Relaxed surfaces of ScSnBiO6 (P42nm)

Miller indices refer to the conventional cell with roughly a = 4.8 Å, c = 9.8 Å. A slab's termination, or an adsorbate's site, needn't be the most stable one. Unless it was free, the lattice is the bulk crystal's, which may come from another functional.

A (110) slab (8 Bi, 48 O, 8 Sc and 8 Sn atoms), relaxed in r2SCAN+rVV10:
72
Lattice="6.8037 0 0 0 9.7411 0 0 0 27.791" pbc="T T F"
O 0 3.221 7.347
O 0 9.728 7.344
O 0 6.52 7.441
Sc 0 4.889 8.476
Bi 0 1.635 8.564
Sn 0 8.113 8.569
O 2.158 1.664 8.68
O 4.646 1.664 8.68
O 2.128 4.818 8.684
O 4.676 4.818 8.684
O 2.121 8.103 8.663
O 4.683 8.103 8.663
Bi 3.402 6.481 8.95
Sc 3.402 0.024 8.964
Sn 3.402 3.23 9.002
O 0 3.214 10.045
O 0 6.536 10.021
O 0 9.704 9.982
O 3.402 9.715 10.938
O 3.402 3.25 10.983
O 3.402 6.495 10.977
Sc 0 9.727 12.038
Sn 0 3.239 12.055
Bi 0 6.487 12.07
O 1.321 1.627 12.169
O 5.482 1.627 12.169
O 1.326 4.834 12.182
O 5.477 4.834 12.182
O 1.359 8.121 12.169
O 5.445 8.121 12.169
Bi 3.402 1.612 12.334
Sn 3.402 8.113 12.305
Sc 3.402 4.867 12.376
O 3.402 6.53 13.6
O 3.402 9.704 13.6
O 3.402 3.222 13.65
O 0 3.222 14.141
O 0 6.53 14.191
O 0 9.704 14.191
Sc 0 4.867 15.415
Bi 0 1.612 15.457
Sn 0 8.113 15.486
O 2.08 1.627 15.622
O 4.723 1.627 15.622
O 2.076 4.834 15.609
O 4.728 4.834 15.609
O 2.043 8.121 15.622
O 4.761 8.121 15.622
Sn 3.402 3.239 15.736
Bi 3.402 6.487 15.721
Sc 3.402 9.727 15.753
O 0 3.25 16.808
O 0 6.495 16.814
O 0 9.715 16.853
O 3.402 3.214 17.746
O 3.402 6.536 17.77
O 3.402 9.704 17.809
Sc 0 0.024 18.827
Sn 0 3.23 18.789
Bi 0 6.481 18.841
O 1.244 1.664 19.111
O 5.56 1.664 19.111
O 1.274 4.818 19.107
O 5.53 4.818 19.107
O 1.281 8.103 19.128
O 5.523 8.103 19.128
Bi 3.402 1.635 19.227
Sn 3.402 8.113 19.222
Sc 3.402 4.889 19.315
O 3.402 6.52 20.35
O 3.402 3.221 20.444
O 3.402 9.728 20.447

A (100) slab (6 Bi, 36 O, 6 Sc and 6 Sn atoms), relaxed in r2SCAN+rVV10:
54
Lattice="4.811 0 0 0 9.7411 0 0 0 28.8263" pbc="T T F"
O 0.713 8.065 7.326
O 0.661 1.677 7.401
O 0.821 4.854 7.364
Sc 0.137 0.023 8.318
Sn 0.118 3.254 8.417
Bi 0.09 6.484 8.397
O 3.774 1.674 9.231
O 3.779 4.823 9.2
O 3.743 8.082 9.232
O 1.434 3.269 9.937
O 1.455 6.488 9.936
O 1.446 9.703 9.868
Bi 2.443 1.615 10.799
Sc 2.459 4.867 10.832
Sn 2.43 8.105 10.787
O 3.42 3.242 11.743
O 3.402 6.515 11.702
O 3.378 9.694 11.706
O 0.978 1.636 12.29
O 0.99 4.844 12.312
O 1.007 8.104 12.275
Sn 0.041 3.242 13.212
Bi 0.041 6.487 13.216
Sc 0.036 9.733 13.2
O 3.917 1.64 14.115
O 3.908 4.842 14.136
O 3.893 8.104 14.15
O 1.487 3.234 14.676
O 1.512 6.51 14.711
O 1.503 9.713 14.69
Bi 2.446 1.617 15.611
Sc 2.441 4.863 15.626
Sn 2.446 8.113 15.615
O 3.384 6.507 16.537
O 3.395 9.714 16.515
O 3.412 3.233 16.551
O 0.996 1.645 17.125
O 0.972 4.823 17.12
O 1.014 8.112 17.083
Sn 0.025 3.235 18.039
Bi 0.038 6.486 18.027
Sc 0.053 9.737 17.994
O 3.86 1.618 18.89
O 3.84 8.14 18.889
O 3.852 4.833 18.958
O 1.337 3.211 19.595
O 1.369 6.544 19.595
O 1.373 9.694 19.626
Bi 2.495 1.614 20.429
Sn 2.523 8.124 20.409
Sc 2.542 4.893 20.508
O 3.066 6.548 21.425
O 3.118 3.194 21.5
O 3.227 9.724 21.462

A (110) slab (12 Bi, 72 O, 12 Sc and 12 Sn atoms), relaxed in r2SCAN+rVV10 with the first 36 atoms held:
108
Lattice="6.8037 0 0 0 9.7411 0 0 0 34.5947" pbc="T T F"
O 0 3.236 14.254
O 0 6.513 14.289
O 0 9.711 14.281
Bi 0 1.617 15.596
O 2.095 1.642 15.596
O 4.709 1.642 15.596
Sn 3.402 3.242 15.596
O 2.087 4.841 15.596
O 4.717 4.841 15.596
Sc 0 4.867 15.596
Bi 3.402 6.488 15.596
Sn 0 8.113 15.596
O 2.059 8.107 15.596
O 4.745 8.107 15.596
Sc 3.402 9.738 15.596
O 0 3.236 16.939
O 0 6.513 16.904
O 0 9.711 16.911
O 3.402 3.236 17.656
O 3.402 6.513 17.691
O 3.402 9.711 17.683
O 1.307 1.642 18.998
Bi 3.402 1.617 18.998
O 5.496 1.642 18.998
Sn 0 3.242 18.998
O 1.315 4.841 18.998
O 5.489 4.841 18.998
Sc 3.402 4.867 18.998
Bi 0 6.488 18.998
O 1.343 8.107 18.998
Sn 3.402 8.113 18.998
O 5.461 8.107 18.998
Sc 0 9.738 18.998
O 3.402 3.236 20.341
O 3.402 6.513 20.306
O 3.402 9.711 20.313
O 0 3.223 7.423
O 0 9.73 7.416
O 0 6.519 7.513
Bi 0 1.635 8.643
O 2.129 4.815 8.645
O 4.674 4.815 8.645
Sc 0 4.892 8.553
Sn 0 8.114 8.641
O 2.121 8.106 8.644
O 4.683 8.106 8.644
O 2.159 1.664 8.662
O 4.645 1.664 8.662
Sc 3.402 0.024 8.902
Sn 3.402 3.23 8.94
Bi 3.402 6.482 8.891
O 0 3.211 10.124
O 0 6.539 10.098
O 0 9.704 10.055
O 3.402 3.249 10.921
O 3.402 6.499 10.919
O 3.402 9.715 10.88
Sc 0 9.724 12.137
O 1.325 1.629 12.203
O 5.478 1.629 12.203
Sn 0 3.242 12.155
O 1.328 4.831 12.217
O 5.475 4.831 12.217
Bi 0 6.484 12.162
O 1.362 8.122 12.202
Sn 3.402 8.114 12.233
O 5.442 8.122 12.202
Bi 3.402 1.614 12.257
Sc 3.402 4.868 12.284
O 3.402 6.522 13.516
O 3.402 9.706 13.523
O 3.402 3.233 13.562
O 0 3.233 21.033
O 0 6.522 21.078
O 0 9.706 21.072
Bi 0 1.614 22.338
Sc 0 4.868 22.31
O 2.077 1.629 22.392
O 4.727 1.629 22.392
Sn 3.402 3.242 22.439
O 2.074 4.831 22.378
O 4.73 4.831 22.378
Bi 3.402 6.484 22.433
Sn 0 8.114 22.362
O 2.04 8.122 22.392
O 4.764 8.122 22.392
Sc 3.402 9.724 22.457
O 0 3.249 23.674
O 0 6.499 23.676
O 0 9.715 23.715
O 3.402 3.211 24.47
O 3.402 6.539 24.497
O 3.402 9.704 24.539
Sc 0 0.024 25.693
Sn 0 3.23 25.654
Bi 0 6.482 25.703
O 1.243 1.664 25.933
O 5.561 1.664 25.933
O 1.273 4.815 25.949
O 5.531 4.815 25.949
Bi 3.402 1.635 25.951
Sc 3.402 4.892 26.042
O 1.281 8.106 25.951
Sn 3.402 8.114 25.954
O 5.522 8.106 25.951
O 3.402 6.519 27.081
O 3.402 3.223 27.172
O 3.402 9.73 27.179
